Relaxed crystal structures

Fe2Co3Ge (Immm), relaxed in r2SCAN:
{"group": "Immm", "cell": {"a": 4.032, "b": 5.694, "c": 12.115}, "sites": [["Fe", "2a", 0, 0, 0], ["Ge", "4i", 0, 0, 0.333], ["Fe", "4j", 0.5, 0, 0.1659], ["Co", "4h", 0, 0.2548, 0.5], ["Co", "8l", 0, 0.2481, 0.1651], ["Fe", "2d", 0.5, 0, 0.5]]}

CeCo2Ge2 (I4/mmm), no spin, relaxed in r2SCAN:
{"group": "I4/mmm", "cell": {"a": 3.983, "c": 10.116}, "sites": [["Ce", "2a", 0, 0, 0], ["Co", "4d", 0, 0.5, 0.25], ["Ge", "4e", 0, 0, 0.3689]]}
